Relaxed structures: P-3m1 Ge2Sb2Te5(0001) on Fm-3m Rb2TeCl6(111)

3 cells of Ge2Sb2Te5(0001) on 1 of Rb2TeCl6(111), with [01-10] along [10-1]; the film is strained by −2.4% and −2.4% in the plane and +2.5% along its normal. The learned potential PET-MAD placed the film on the substrate, for up to three pairs of terminations. DFT then relaxed up to 6 Å on each side of the interface, with the rest of the substrate held and the rest of the film rigid, and the same atoms of each slab alone.

The interface (24 Cl, 12 Ge, 8 Rb, 12 Sb and 34 Te atoms), relaxed in r2SCAN+rVV10:
90
Lattice="7.1728 0 0 -3.5864 6.2118 0 0 0 71.68" pbc="T T F"
Cl 1.83 1.064 7.761
Cl 5.35 1.055 7.766
Cl 3.591 4.108 7.751
Rb 0.004 4.142 8.032
Te 0.007 0.001 9.17
Cl 0.004 2.054 10.702
Rb 3.587 2.071 10.745
Cl -1.8 5.184 10.703
Cl 1.812 5.183 10.7
Rb 0 0 13.645
Cl -1.79 3.108 13.643
Cl 1.79 3.108 13.643
Cl 0 6.208 13.643
Te 3.586 2.071 15.109
Cl 1.79 1.033 16.576
Cl 5.383 1.033 16.576
Rb 0 4.141 16.573
Cl 3.586 4.145 16.576
Cl 0 2.067 19.499
Rb 3.586 2.071 19.502
Cl -1.796 5.178 19.499
Cl 1.796 5.178 19.499
Te 0 4.141 20.966
Rb 0 0 22.43
Cl 3.586 0.004 22.433
Cl 1.796 3.104 22.433
Cl 5.376 3.104 22.433
Cl 1.796 1.03 25.349
Cl 5.408 1.02 25.349
Rb 0.018 4.143 25.345
Cl 3.609 4.157 25.362
Te 0.021 0.006 26.882
Rb 3.607 2.067 27.972
Cl 0.016 2.12 28.287
Cl -1.739 5.177 28.302
Cl 1.795 5.169 28.312
Te 0.055 0.085 31.64
Te 0.052 4.225 31.626
Te 3.642 2.158 31.667
Sb 4.85 0.062 33.381
Sb 1.223 2.155 33.382
Sb -2.322 4.251 33.382
Te 2.445 0.086 35.448
Te -1.141 2.153 35.447
Te 2.447 4.226 35.448
Ge 0.055 0.084 37.148
Ge 3.641 2.154 37.148
Ge 0.055 4.225 37.148
Te 4.836 0.084 38.907
Te 1.249 2.154 38.907
Te -2.337 4.225 38.907
Ge 2.442 0.084 40.665
Ge -1.144 2.154 40.665
Ge 2.442 4.225 40.665
Te 0.051 0.083 42.364
Te 3.638 2.154 42.364
Te 0.052 4.224 42.364
Sb 4.832 0.084 44.441
Sb 1.246 2.154 44.441
Sb -2.34 4.225 44.441
Te 2.442 0.082 46.188
Te -1.145 2.153 46.188
Te 2.442 4.223 46.188
Te 0.058 0.084 49.381
Te 3.645 2.155 49.381
Te 0.058 4.225 49.381
Sb 4.839 0.087 51.13
Sb 1.253 2.158 51.13
Sb -2.333 4.228 51.13
Te 2.447 0.084 53.21
Te -1.139 2.154 53.21
Te 2.447 4.225 53.21
Ge 0.055 0.084 54.908
Ge 3.641 2.154 54.908
Ge 0.055 4.225 54.908
Te 4.836 0.084 56.667
Te 1.249 2.154 56.667
Te -2.337 4.225 56.667
Ge 2.442 0.084 58.425
Ge -1.144 2.154 58.425
Ge 2.442 4.225 58.425
Te 0.053 0.085 60.12
Te 3.639 2.156 60.12
Te 0.053 4.226 60.12
Sb 4.838 0.087 62.187
Sb 1.252 2.158 62.187
Sb -2.335 4.229 62.187
Te 2.445 0.083 63.938
Te -1.141 2.154 63.938
Te 2.445 4.224 63.938

The strained slab of P-3m1 Ge2Sb2Te5(0001) alone (12 Ge, 12 Sb and 30 Te atoms), relaxed in r2SCAN+rVV10:
54
Lattice="7.1728 0 0 -3.5864 6.2118 0 0 0 46.08" pbc="T T F"
Te 0.057 0.093 6.889
Te 3.639 2.165 6.889
Te 0.059 4.23 6.892
Sb 4.841 0.093 8.64
Sb 1.252 2.158 8.641
Sb -2.332 4.231 8.641
Te 2.445 0.093 10.707
Te -1.139 2.161 10.71
Te 2.444 4.232 10.703
Ge 0.055 0.088 12.401
Ge 3.641 2.159 12.401
Ge 0.055 4.23 12.401
Te 4.836 0.088 14.16
Te 1.25 2.159 14.16
Te -2.337 4.23 14.16
Ge 2.443 0.088 15.918
Ge -1.144 2.159 15.918
Ge 2.443 4.229 15.918
Te 0.052 0.088 17.616
Te 3.638 2.159 17.616
Te 0.052 4.229 17.616
Sb 4.833 0.088 19.694
Sb 1.246 2.159 19.694
Sb -2.34 4.23 19.694
Te 2.442 0.087 21.441
Te -1.144 2.158 21.441
Te 2.442 4.228 21.441
Te 0.059 0.089 24.634
Te 3.645 2.159 24.634
Te 0.059 4.23 24.634
Sb 4.84 0.092 26.382
Sb 1.253 2.162 26.382
Sb -2.333 4.233 26.382
Te 2.448 0.088 28.462
Te -1.139 2.159 28.462
Te 2.447 4.229 28.462
Ge 0.055 0.088 30.161
Ge 3.641 2.159 30.161
Ge 0.055 4.23 30.161
Te 4.836 0.088 31.919
Te 1.25 2.159 31.919
Te -2.337 4.23 31.919
Ge 2.443 0.088 33.678
Ge -1.144 2.159 33.678
Ge 2.443 4.229 33.678
Te 0.053 0.09 35.373
Te 3.64 2.16 35.373
Te 0.053 4.231 35.373
Sb 4.838 0.092 37.44
Sb 1.252 2.163 37.44
Sb -2.335 4.233 37.44
Te 2.446 0.088 39.191
Te -1.141 2.158 39.191
Te 2.445 4.229 39.191
